Relaxed structures from a DFT study of these cases:
- an O vacancy with added F near the interface of SiO2 on Si0.75Ge0.25(001) strained to Si
- an O vacancy near the interface of SiO2 on Si0.75Ge0.25(001) strained to Si

They can include metastable forms and reference structures, such as a clean host or a free molecule. Learned potentials proposed many of the starting structures, and made any amorphous part.

A periodic cell (Ge20H6O68Si113, charge +2), relaxed in r2SCAN:
207
Lattice="10.8886 0 0 0 10.8886 0 0.5327 0.1803 30.2467" pbc="T T T"
O 8.337 2.713 0.247
O 2.819 8.203 0.151
Si 4.394 4.123 0.579
Si 1.655 7.11 0.561
Si 3.948 9.324 0.596
Si 1.285 1.27 0.661
Si 7.251 1.57 0.725
Si 7.451 7.379 0.733
Si 9.138 9.115 0.704
Si 9.457 3.791 0.796
Si 2.816 5.42 1.835
Si 5.586 8.203 1.933
Si 2.83 0.044 1.952
Si 5.67 2.775 2.025
Si 8.322 5.528 1.954
Si 0.088 8.214 1.952
Si 0.068 2.614 2.147
Si 8.293 10.852 2.084
Si 4.203 6.78 3.237
Si 4.216 1.406 3.302
Si 1.506 4.075 3.299
Si 1.473 9.558 3.315
Si 6.993 4.15 3.365
Si 9.7 6.811 3.358
Si 6.856 9.552 3.393
Si 9.62 1.292 3.482
Si 2.875 2.758 4.714
Ge 5.536 5.452 4.741
Si 2.869 8.172 4.661
Si 8.297 8.186 4.72
Si 8.307 2.759 4.777
Ge 0.141 5.412 4.757
Ge 0.123 10.824 4.833
Ge 5.508 10.915 4.787
Ge 1.516 1.39 6.144
Si 4.196 4.079 6.145
Ge 1.535 6.828 6.127
Ge 6.942 6.834 6.146
Si 4.158 9.501 6.135
Ge 6.932 1.405 6.17
Si 9.663 4.06 6.17
Si 9.615 9.481 6.184
Si 8.304 5.423 7.543
Si 11.01 2.721 7.577
Si 5.549 2.756 7.567
Si 2.871 5.44 7.56
Si 5.537 8.188 7.552
Si 11.007 8.151 7.551
Si 2.844 10.867 7.553
Si 8.292 10.883 7.567
Si 4.185 1.377 8.88
Si 9.636 1.364 8.934
Si 1.516 4.06 8.905
Si 6.95 4.076 8.916
Si 4.2 6.821 8.93
Si 9.652 6.787 8.893
Si 1.478 9.508 8.906
Si 6.917 9.526 8.907
Si 2.88 2.728 10.309
Si 8.294 2.735 10.338
Ge 5.573 5.428 10.336
Ge 11.006 5.398 10.304
Si 2.841 8.187 10.323
Si 8.293 8.15 10.257
Ge 5.523 10.902 10.303
Ge 10.992 10.851 10.339
Ge 1.534 1.359 11.713
Ge 6.882 1.402 11.74
Si 4.219 4.049 11.731
Si 9.657 4.059 11.734
Ge 1.504 6.777 11.719
Ge 6.978 6.821 11.734
Si 9.591 9.458 11.684
Si 4.166 9.556 11.712
Si 8.209 10.8 13.042
Si 11.038 2.71 13.099
Si 2.912 5.416 13.122
Si 10.919 8.085 13.077
Si 5.555 8.225 13.052
Si 5.53 2.759 13.228
Si 8.337 5.421 13.154
Si 2.859 10.89 13.185
Si 9.598 1.276 14.28
Si 4.273 6.868 14.419
Si 1.429 9.409 14.356
Si 1.553 4.047 14.46
Si 6.864 9.511 14.498
Si 4.182 1.384 14.628
Si 6.977 4.12 14.551
Si 9.621 6.791 14.584
Si 10.893 10.732 15.618
Si 8.369 2.625 15.751
Si 2.815 8.138 15.755
Ge 11.089 5.397 15.89
Ge 5.781 5.733 15.904
Si 8.218 8.2 15.917
Si 3.027 2.958 16.007
Ge 5.555 10.868 16.011
O 1.071 0.891 16.291
Si 10.072 3.593 17.027
Si 4.222 4.586 17.138
Si 7.294 1.137 17.213
Si 1.831 6.564 17.184
Si 3.954 9.53 17.222
Si 9.422 9.745 17.152
Si 0.804 1.978 17.469
O 2.311 2.6 17.49
Ge 6.879 7.155 17.649
O 3.054 5.603 17.708
O 8.385 10.902 17.698
H 2.991 10.476 17.854
H 9.657 3.938 18.396
O 5.053 3.989 18.397
O 6.807 2.001 18.498
O 1.162 7.248 18.494
O 10.032 8.971 18.454
O 11.174 1.155 18.754
Si 5.246 8.493 18.873
O 9.659 6.403 19.148
Si 6.349 3.402 19.165
O 7.593 4.452 19.184
Si 10.671 7.682 19.216
Si 8.097 5.991 19.424
O 5.944 9.895 19.478
Si 10.917 1.261 20.35
O 9.33 1.238 20.721
O 5.869 3.118 20.658
O 11.037 8.156 20.714
O 0.694 2.648 20.802
O 4.62 0.818 21.032
O 7.94 6.283 21.018
Si 5.644 10.464 20.979
O 0.691 10.811 20.989
Si 4.638 7.74 21.133
O 3.267 3.018 21.221
O 3.118 7.251 21.448
Si 4.705 2.369 21.492
O 1.619 5.02 21.542
Si 10.907 9.485 21.64
O 7.027 10.991 21.595
Si 1.778 3.402 21.73
Si 8.59 0.319 21.847
O 4.964 9.214 21.776
O 9.32 9.762 21.846
O 5.589 6.663 21.882
Si 2.409 6.14 22.402
Si 7.034 6.117 22.361
O 6.954 4.577 22.862
O 5.18 2.547 23.03
O 0.728 9.251 23.062
O 1.468 2.898 23.229
O 8.759 1.027 23.282
O 3.542 5.341 23.252
O 1.455 6.805 23.515
O 7.596 7.002 23.6
Si 6.183 3.532 23.842
H 1.903 3.314 23.981
Si 0.653 8.053 24.14
O 10.02 7.606 24.362
Si 8.088 1.255 24.724
O 7.201 2.608 24.69
Si 3.904 5.183 24.811
O 5.309 4.4 24.895
Si 8.56 7.221 24.886
O 7.183 10.843 25.124
O 2.7 4.288 25.457
O 4.029 6.625 25.515
O 1.269 8.531 25.544
O 8.665 5.83 25.734
O 9.306 1.462 25.769
O 8.019 8.421 25.847
O 5.475 8.84 25.921
H 2.723 10.577 25.947
Si 6.912 9.581 26.108
O 0.75 2.737 26.354
Si 4.545 7.697 26.609
Si 2.099 9.425 26.606
Si 2.033 3.623 26.771
Si 10.158 2.275 26.86
O 9.356 3.645 27.225
Si 8.956 5.222 27.201
O 3.257 8.455 27.244
O 3.134 2.678 27.485
O 5.331 4.167 27.633
O 6.943 10.199 27.623
O 5.384 6.857 27.732
O 1.64 4.818 27.785
O 1.094 9.975 27.762
O 10.181 6.068 27.888
O 5.358 1.459 27.956
O 10.379 1.239 28.105
O 7.614 5.409 28.082
Si 4.569 2.848 28.195
Si 6.023 5.481 28.3
Si 6.161 0.247 28.677
Si 0.579 5.565 28.735
Si 11.023 10.79 28.766
O 9.9 9.775 29.385
O 1.377 6.764 29.484
H 7.689 7.328 29.55
O 5.123 10.206 29.519
O 7.224 0.953 29.675
O 4.389 3.146 29.792
O 10.917 4.499 29.822
H 2.338 2.382 29.906
O 5.745 5.4 29.915
O 0.947 0.323 30.109

A periodic cell (Ge20H6O68Si113), relaxed in r2SCAN:
207
Lattice="10.8886 0 0 0 10.8886 0 0.5327 0.1803 30.2467" pbc="T T T"
O 2.823 8.195 0.149
O 8.332 2.71 0.244
Si 4.398 4.118 0.617
Si 1.661 7.103 0.592
Si 3.948 9.315 0.624
Si 1.295 1.277 0.699
Si 9.15 9.112 0.741
Si 7.252 1.567 0.755
Si 9.449 3.784 0.821
Si 7.461 7.383 0.762
Si 2.814 5.413 1.843
Si 5.587 8.2 1.947
Si 2.835 0.036 1.967
Si 5.679 2.77 2.04
Si 8.328 5.523 1.965
Si 0.1 8.204 1.965
Si 8.291 10.851 2.094
Si 0.053 2.606 2.164
Si 4.221 1.4 3.326
Si 1.505 4.065 3.318
Si 4.207 6.77 3.261
Si 1.477 9.551 3.344
Si 7 4.146 3.392
Si 9.705 6.804 3.379
Si 6.857 9.548 3.414
Si 9.618 1.279 3.514
Si 2.878 2.753 4.715
Ge 5.536 5.439 4.748
Si 2.873 8.166 4.659
Si 8.299 8.181 4.719
Si 8.312 2.751 4.78
Ge 0.142 5.404 4.765
Ge 0.126 10.817 4.842
Ge 5.51 10.905 4.796
Ge 1.539 6.825 6.139
Ge 1.521 1.387 6.16
Ge 6.935 1.403 6.184
Si 4.194 4.069 6.165
Si 9.662 4.051 6.187
Ge 6.945 6.83 6.156
Si 4.156 9.491 6.151
Si 9.614 9.471 6.199
Si 8.303 5.418 7.536
Si 11.005 8.144 7.544
Si 5.542 8.18 7.545
Si 2.843 10.861 7.546
Si 5.549 2.746 7.562
Si 11.013 2.713 7.571
Si 2.87 5.435 7.554
Si 8.294 10.876 7.56
Si 4.186 1.367 8.887
Si 9.638 1.357 8.938
Si 1.514 4.056 8.91
Si 6.949 4.07 8.921
Si 4.202 6.815 8.935
Si 9.653 6.779 8.897
Si 1.476 9.502 8.909
Si 6.918 9.521 8.911
Si 8.295 8.146 10.241
Si 2.881 2.722 10.29
Si 8.296 2.73 10.319
Ge 5.57 5.419 10.32
Ge 11.002 5.388 10.291
Si 2.842 8.184 10.303
Ge 10.99 10.843 10.324
Ge 5.523 10.893 10.289
Ge 1.533 1.355 11.706
Ge 6.887 1.393 11.733
Si 4.215 4.042 11.726
Si 9.655 4.051 11.73
Ge 1.502 6.773 11.709
Ge 6.978 6.816 11.724
Si 4.165 9.55 11.708
Si 9.589 9.451 11.68
Si 5.556 8.219 13.026
Si 8.212 10.796 13.025
Si 11.038 2.704 13.076
Si 2.91 5.413 13.099
Si 8.334 5.415 13.13
Si 10.919 8.078 13.056
Si 5.527 2.749 13.203
Si 2.857 10.884 13.164
Si 9.604 1.268 14.271
Si 1.424 9.405 14.345
Si 1.551 4.045 14.444
Si 4.274 6.865 14.403
Si 6.975 4.11 14.531
Si 6.861 9.506 14.481
Si 4.178 1.379 14.616
Si 9.618 6.784 14.565
Si 10.892 10.724 15.602
Si 8.363 2.619 15.726
Si 2.813 8.133 15.735
Ge 11.086 5.394 15.864
Ge 5.775 5.718 15.878
Si 8.215 8.192 15.891
Si 3.021 2.952 15.98
Ge 5.553 10.862 15.989
O 1.074 0.857 16.314
Si 10.069 3.586 16.999
Si 4.216 4.578 17.111
Si 9.413 9.736 17.125
Si 7.292 1.13 17.187
Si 1.829 6.556 17.157
Si 3.953 9.523 17.207
Si 0.801 1.979 17.451
O 2.306 2.601 17.476
Ge 6.876 7.143 17.626
O 3.051 5.596 17.696
O 8.383 10.896 17.689
H 3 10.462 17.864
H 9.656 3.928 18.371
O 5.043 3.981 18.383
O 10.023 8.964 18.439
O 6.805 1.99 18.485
O 1.159 7.236 18.478
O 11.176 1.185 18.763
Si 5.252 8.482 18.847
Si 6.342 3.393 19.14
O 9.654 6.394 19.146
O 7.586 4.442 19.185
Si 10.666 7.673 19.187
Si 8.085 5.987 19.402
O 5.954 9.878 19.478
Si 10.906 1.261 20.349
O 5.859 3.108 20.638
O 9.319 1.231 20.724
O 11.034 8.147 20.693
O 0.676 2.637 20.849
O 4.616 0.806 21.024
O 7.934 6.275 21.007
Si 5.64 10.45 20.968
O 0.677 10.804 20.981
Si 4.641 7.73 21.112
O 3.26 3.001 21.224
O 3.123 7.233 21.446
Si 4.705 2.358 21.476
O 1.617 5.006 21.564
Si 10.896 9.471 21.617
O 7.015 10.982 21.603
Si 8.581 0.303 21.843
Si 1.778 3.389 21.751
O 4.953 9.205 21.768
O 9.308 9.744 21.828
O 5.589 6.664 21.89
Si 2.414 6.133 22.409
Si 7.036 6.113 22.351
O 6.951 4.571 22.855
O 5.184 2.536 23.015
O 0.715 9.241 23.043
O 8.763 0.996 23.284
O 1.493 2.89 23.258
O 3.542 5.334 23.264
O 1.459 6.807 23.516
O 7.609 6.987 23.596
Si 6.184 3.521 23.831
H 1.921 3.32 24.006
Si 0.653 8.056 24.136
O 10.022 7.605 24.369
Si 8.095 1.243 24.727
O 7.207 2.596 24.671
Si 3.909 5.172 24.824
O 5.309 4.379 24.891
Si 8.562 7.214 24.891
O 7.187 10.838 25.137
O 2.703 4.286 25.473
O 4.047 6.617 25.517
O 1.279 8.55 25.527
O 8.672 5.827 25.74
O 9.319 1.465 25.759
O 8.015 8.417 25.845
O 5.475 8.836 25.936
H 2.741 10.572 25.969
Si 6.912 9.579 26.13
O 0.757 2.735 26.368
Si 4.549 7.686 26.625
Si 2.1 9.423 26.617
Si 2.039 3.621 26.796
Si 10.163 2.269 26.87
O 9.353 3.638 27.216
Si 8.963 5.218 27.214
O 3.249 8.436 27.241
O 3.146 2.675 27.495
O 5.338 4.16 27.638
O 6.945 10.198 27.636
O 5.389 6.845 27.74
O 1.643 4.817 27.8
O 1.082 9.969 27.755
O 10.193 6.058 27.888
O 5.361 1.449 27.963
O 10.374 1.222 28.099
O 7.616 5.406 28.081
Si 4.58 2.842 28.218
Si 6.027 5.47 28.323
Si 6.162 0.242 28.707
Si 0.581 5.558 28.765
Si 11.029 10.786 28.787
O 9.916 9.774 29.409
O 1.378 6.757 29.502
O 5.123 10.194 29.529
H 7.705 7.337 29.575
O 7.226 0.954 29.687
O 4.406 3.144 29.804
O 10.905 4.482 29.825
O 5.75 5.39 29.927
H 2.352 2.408 29.961
O 0.985 0.341 30.088

A periodic cell (Ge20H6O68Si113), relaxed in HSE06:
207
Lattice="10.8886 0 0 0 10.8886 0 0.5327 0.1803 30.2467" pbc="T T T"
O 2.831 8.193 0.176
O 8.33 2.716 0.273
Si 4.406 4.13 0.624
Si 1.67 7.101 0.612
Si 3.952 9.315 0.646
Si 1.299 1.273 0.715
Si 7.252 1.571 0.771
Si 9.45 3.786 0.844
Si 7.473 7.387 0.789
Si 9.162 9.12 0.759
Si 2.827 5.42 1.862
Si 2.83 0.028 1.986
Si 5.676 2.773 2.049
Si 8.331 5.526 1.988
Si 0.105 8.203 1.979
Si 5.593 8.203 1.963
Si 8.293 10.855 2.106
Si 0.058 2.605 2.176
Si 4.217 1.403 3.332
Si 1.511 4.067 3.324
Si 4.213 6.776 3.276
Si 6.998 4.147 3.402
Si 9.708 6.808 3.391
Si 1.477 9.546 3.36
Si 6.861 9.551 3.423
Si 9.619 1.283 3.524
Si 2.88 2.756 4.721
Si 2.877 8.167 4.67
Si 8.302 8.185 4.725
Si 8.312 2.755 4.785
Ge 0.147 5.404 4.77
Ge 5.537 5.441 4.757
Ge 0.125 10.819 4.849
Ge 5.51 10.91 4.801
Ge 1.541 6.827 6.146
Ge 1.521 1.391 6.164
Ge 6.935 1.407 6.188
Si 4.193 4.072 6.171
Si 9.663 4.054 6.19
Ge 6.947 6.835 6.162
Si 4.157 9.495 6.157
Si 9.612 9.474 6.205
Si 8.305 5.42 7.536
Si 11.004 8.147 7.544
Si 5.541 8.186 7.547
Si 2.843 10.864 7.548
Si 11.011 2.718 7.572
Si 5.549 2.751 7.564
Si 2.871 5.437 7.558
Si 8.293 10.879 7.561
Si 4.185 1.372 8.884
Si 9.635 1.362 8.936
Si 1.513 4.059 8.908
Si 6.949 4.073 8.917
Si 4.2 6.82 8.933
Si 9.651 6.784 8.894
Si 1.475 9.505 8.905
Si 6.917 9.526 8.91
Si 8.294 8.15 10.234
Si 2.879 2.726 10.283
Si 8.294 2.734 10.314
Ge 5.569 5.423 10.313
Ge 11.001 5.395 10.286
Si 2.839 8.189 10.298
Ge 10.988 10.847 10.317
Ge 5.522 10.899 10.285
Ge 1.532 1.359 11.697
Ge 6.885 1.399 11.731
Si 4.212 4.045 11.716
Si 9.651 4.056 11.72
Ge 1.5 6.78 11.706
Ge 6.974 6.822 11.715
Si 9.587 9.455 11.671
Si 4.159 9.556 11.699
Si 10.915 8.089 13.048
Si 5.548 8.225 13.012
Si 8.212 10.797 13.015
Si 11.033 2.71 13.059
Si 2.91 5.416 13.087
Si 8.33 5.419 13.117
Si 5.52 2.755 13.194
Si 2.854 10.888 13.154
Si 9.606 1.273 14.254
Si 1.422 9.414 14.338
Si 1.546 4.048 14.422
Si 4.269 6.872 14.388
Si 6.968 4.118 14.513
Si 9.608 6.793 14.547
Si 6.852 9.508 14.464
Si 4.171 1.383 14.604
Si 10.885 10.731 15.589
Si 8.357 2.623 15.695
Si 2.812 8.137 15.722
Ge 11.081 5.402 15.831
Ge 5.771 5.728 15.862
Si 8.197 8.191 15.873
Si 3.006 2.956 15.961
Ge 5.547 10.864 15.973
O 1.056 0.846 16.334
Si 10.059 3.597 16.961
Si 4.205 4.581 17.086
Si 1.821 6.556 17.134
Si 9.396 9.737 17.093
Si 7.288 1.139 17.16
Si 3.955 9.521 17.198
Si 0.786 1.994 17.441
O 2.291 2.611 17.451
Ge 6.868 7.145 17.617
O 3.041 5.598 17.668
O 8.377 10.903 17.655
H 3.001 10.46 17.849
H 9.633 3.955 18.324
O 5.041 3.987 18.351
O 1.141 7.233 18.449
O 10.013 8.959 18.396
O 6.803 2.007 18.451
O 11.159 1.246 18.773
Si 5.249 8.485 18.848
Si 6.333 3.4 19.115
O 9.643 6.406 19.142
O 7.576 4.448 19.172
Si 10.656 7.682 19.16
Si 8.08 5.988 19.397
O 5.942 9.881 19.476
Si 10.895 1.292 20.358
O 5.838 3.114 20.607
O 9.311 1.254 20.741
O 11.033 8.176 20.654
O 0.662 2.656 20.883
O 4.613 0.814 21.014
O 7.929 6.266 21.001
Si 5.633 10.457 20.962
O 0.668 10.826 20.961
Si 4.647 7.741 21.116
O 3.248 3.002 21.228
O 3.137 7.228 21.443
Si 4.697 2.365 21.46
O 1.621 5.015 21.587
Si 10.891 9.489 21.587
O 7.012 10.982 21.591
Si 8.574 0.307 21.84
Si 1.777 3.399 21.771
O 4.94 9.22 21.763
O 9.305 9.754 21.8
O 5.608 6.699 21.905
Si 2.419 6.149 22.418
Si 7.047 6.124 22.355
O 6.938 4.586 22.859
O 5.188 2.544 22.992
O 0.708 9.258 23.011
O 8.75 0.972 23.292
O 1.507 2.901 23.278
O 3.539 5.355 23.282
O 1.463 6.84 23.51
O 7.647 6.984 23.594
Si 6.176 3.523 23.821
H 1.924 3.346 24.021
Si 0.662 8.094 24.123
O 10.039 7.645 24.389
Si 8.088 1.247 24.729
O 7.201 2.596 24.651
Si 3.906 5.173 24.836
O 5.293 4.36 24.889
Si 8.581 7.233 24.897
O 7.182 10.852 25.165
O 2.694 4.297 25.485
O 4.065 6.61 25.533
O 1.305 8.613 25.493
O 9.315 1.491 25.749
O 8.705 5.853 25.753
O 8.01 8.431 25.841
O 5.477 8.836 25.957
H 2.773 10.607 26.015
Si 6.909 9.586 26.146
O 0.76 2.735 26.383
Si 4.549 7.686 26.638
Si 2.112 9.447 26.62
Si 2.038 3.626 26.808
Si 10.161 2.276 26.869
O 9.361 3.65 27.217
Si 8.975 5.23 27.222
O 3.242 8.434 27.236
O 3.153 2.691 27.503
O 5.355 4.16 27.651
O 6.933 10.203 27.653
O 1.634 4.812 27.815
O 5.38 6.844 27.758
O 1.077 9.97 27.752
O 10.198 6.059 27.917
O 5.354 1.454 27.993
O 10.361 1.213 28.084
O 7.619 5.423 28.072
Si 4.583 2.853 28.232
Si 6.034 5.474 28.332
Si 6.159 0.247 28.729
Si 0.584 5.554 28.789
Si 11.03 10.791 28.784
O 9.931 9.78 29.429
O 1.391 6.742 29.528
H 7.721 7.33 29.604
O 5.128 10.202 29.56
O 7.224 0.96 29.704
O 4.398 3.17 29.811
O 10.905 4.486 29.851
O 5.767 5.39 29.935
H 2.395 2.407 30.006
O 0.991 0.367 30.071

A periodic cell (FGe20H6O68Si113, charge +1), relaxed in r2SCAN:
208
Lattice="10.8886 0 0 0 10.8886 0 0.5327 0.1803 30.2467" pbc="T T T"
O 8.332 2.717 0.246
O 2.817 8.206 0.151
Si 4.407 4.122 0.637
Si 1.661 7.11 0.595
Si 3.938 9.328 0.629
Si 1.285 1.288 0.71
Si 9.144 9.109 0.747
Si 7.254 1.574 0.761
Si 9.447 3.786 0.835
Si 7.455 7.384 0.757
Si 2.816 5.424 1.843
Si 5.584 8.212 1.939
Si 2.83 0.049 1.969
Si 8.325 5.532 1.964
Si 0.099 8.211 1.964
Si 5.686 2.776 2.051
Si 8.294 10.858 2.092
Si 0.051 2.617 2.176
Si 4.218 1.413 3.322
Si 1.504 4.081 3.315
Si 4.207 6.785 3.255
Si 1.472 9.563 3.339
Si 7.003 4.16 3.393
Si 9.702 6.814 3.372
Si 6.854 9.56 3.404
Si 9.615 1.286 3.516
Si 2.872 8.182 4.648
Si 2.879 2.77 4.705
Ge 5.536 5.456 4.737
Si 8.299 8.196 4.705
Ge 5.51 0.031 4.784
Si 8.313 2.765 4.774
Ge 0.142 5.42 4.755
Ge 0.126 10.829 4.837
Ge 1.521 1.405 6.144
Ge 1.537 6.844 6.123
Ge 6.946 6.849 6.139
Si 4.155 9.51 6.134
Ge 6.932 1.42 6.169
Si 4.193 4.089 6.15
Si 9.664 4.069 6.174
Si 9.611 9.486 6.185
Si 5.549 2.768 7.542
Si 8.304 5.439 7.514
Si 2.87 5.457 7.533
Si 5.544 8.203 7.52
Si 11.005 8.163 7.524
Si 2.845 10.883 7.525
Si 8.293 10.896 7.539
Si 11.016 2.734 7.551
Si 4.185 1.393 8.864
Si 9.638 1.379 8.91
Si 1.514 4.08 8.885
Si 6.95 4.093 8.893
Si 4.204 6.84 8.903
Si 9.651 6.802 8.874
Si 1.477 9.524 8.88
Si 6.915 9.546 8.886
Si 8.293 8.174 10.21
Si 2.881 2.751 10.263
Si 8.301 2.756 10.286
Ge 5.572 5.447 10.283
Ge 11.002 5.412 10.262
Si 2.849 8.211 10.267
Ge 5.524 10.922 10.261
Ge 10.994 10.869 10.289
Si 9.592 9.483 11.637
Ge 1.53 1.385 11.671
Ge 6.891 1.425 11.696
Si 4.217 4.08 11.688
Si 9.657 4.073 11.697
Ge 1.511 6.801 11.664
Ge 6.977 6.84 11.686
Si 4.162 9.582 11.672
Si 11.039 2.73 13.045
Si 10.93 8.11 12.995
Si 5.554 8.249 12.98
Si 8.228 10.837 12.983
Si 2.905 5.441 13.063
Si 8.335 5.441 13.086
Si 2.852 10.916 13.126
Si 5.536 2.792 13.155
Si 9.607 1.304 14.252
Si 1.399 9.449 14.299
Si 1.553 4.066 14.41
Si 4.26 6.91 14.355
Si 6.878 9.532 14.415
Si 6.98 4.144 14.494
Si 9.651 6.801 14.492
Si 4.168 1.441 14.552
Si 10.892 10.767 15.588
Si 8.379 2.67 15.702
Si 2.772 8.16 15.681
Ge 11.089 5.415 15.822
Ge 5.746 5.741 15.818
Si 8.284 8.235 15.789
Ge 5.597 10.949 15.884
Si 3.016 2.985 15.955
O 1.084 0.882 16.312
Si 10.081 3.621 16.993
Si 3.889 9.677 17.033
Si 4.2 4.617 17.087
Si 1.806 6.583 17.129
Si 9.417 9.769 17.102
Si 7.308 1.185 17.153
Si 0.811 2.004 17.452
O 2.317 2.629 17.46
Ge 6.966 7.14 17.485
O 3.04 5.642 17.669
O 8.349 10.904 17.662
H 3.045 10.576 17.863
O 5.022 4.015 18.36
H 9.656 3.984 18.357
O 1.107 7.235 18.449
Si 5.458 8.732 18.371
O 9.983 8.979 18.429
O 6.791 2.02 18.46
O 11.197 1.203 18.767
Si 6.318 3.424 19.113
O 7.552 4.489 19.154
O 9.591 6.431 19.199
Si 10.633 7.691 19.179
Si 8.021 6.032 19.404
O 5.943 9.818 19.473
F 4.738 7.505 19.84
Si 10.915 1.236 20.355
O 5.843 3.141 20.615
O 9.324 1.171 20.718
O 11.043 8.145 20.675
O 0.662 2.608 20.89
O 4.661 0.812 20.989
O 7.737 6.343 20.983
Si 5.642 10.433 20.955
O 0.703 10.782 20.978
O 3.252 2.981 21.238
Si 4.714 2.369 21.468
Si 4.536 7.681 21.49
O 1.573 4.966 21.637
Si 10.941 9.447 21.633
O 7.043 10.865 21.576
O 3.016 7.261 21.716
O 4.893 9.217 21.749
Si 1.771 3.343 21.796
Si 8.6 0.258 21.857
O 9.361 9.719 21.893
O 5.534 6.685 22.206
Si 7.041 6.11 22.435
Si 2.299 6.061 22.573
O 6.989 4.553 22.873
O 5.212 2.531 22.999
O 0.809 9.169 23.021
O 8.721 0.994 23.276
O 1.517 2.815 23.295
O 3.474 5.269 23.346
O 7.703 6.981 23.616
O 1.323 6.699 23.67
Si 6.202 3.503 23.847
H 1.957 3.217 24.052
Si 0.66 8.077 24.203
O 10.009 7.774 24.482
Si 8.088 1.214 24.743
O 7.2 2.568 24.697
O 5.334 4.379 24.891
Si 3.911 5.131 24.895
Si 8.585 7.233 24.96
O 7.188 10.801 25.138
O 2.736 4.214 25.534
O 1.363 8.614 25.53
O 4.037 6.592 25.556
O 8.733 5.821 25.747
O 9.323 1.44 25.755
O 7.953 8.375 25.922
O 5.436 8.837 25.937
H 2.82 10.608 26.08
Si 6.878 9.568 26.158
O 0.754 2.703 26.385
Si 4.541 7.677 26.658
Si 2.143 9.452 26.677
Si 2.028 3.581 26.848
Si 10.155 2.246 26.88
O 9.351 3.619 27.215
Si 8.97 5.198 27.229
O 3.252 8.42 27.296
O 3.115 2.634 27.569
O 5.279 4.176 27.647
O 6.918 10.204 27.649
O 1.628 4.806 27.809
O 5.403 6.851 27.758
O 1.087 9.976 27.783
O 10.181 6.045 27.923
O 5.37 1.469 27.966
O 10.349 1.206 28.111
O 7.599 5.376 28.055
Si 4.565 2.84 28.251
Si 6.018 5.462 28.332
Si 6.15 0.256 28.723
Si 0.581 5.553 28.787
Si 11.019 10.783 28.809
O 9.909 9.762 29.413
O 1.382 6.758 29.505
O 5.098 10.218 29.534
H 7.706 7.334 29.567
O 7.222 0.956 29.698
O 4.415 3.136 29.837
O 10.919 4.473 29.847
O 5.763 5.381 29.936
H 2.339 2.416 29.968
O 0.96 0.353 30.113
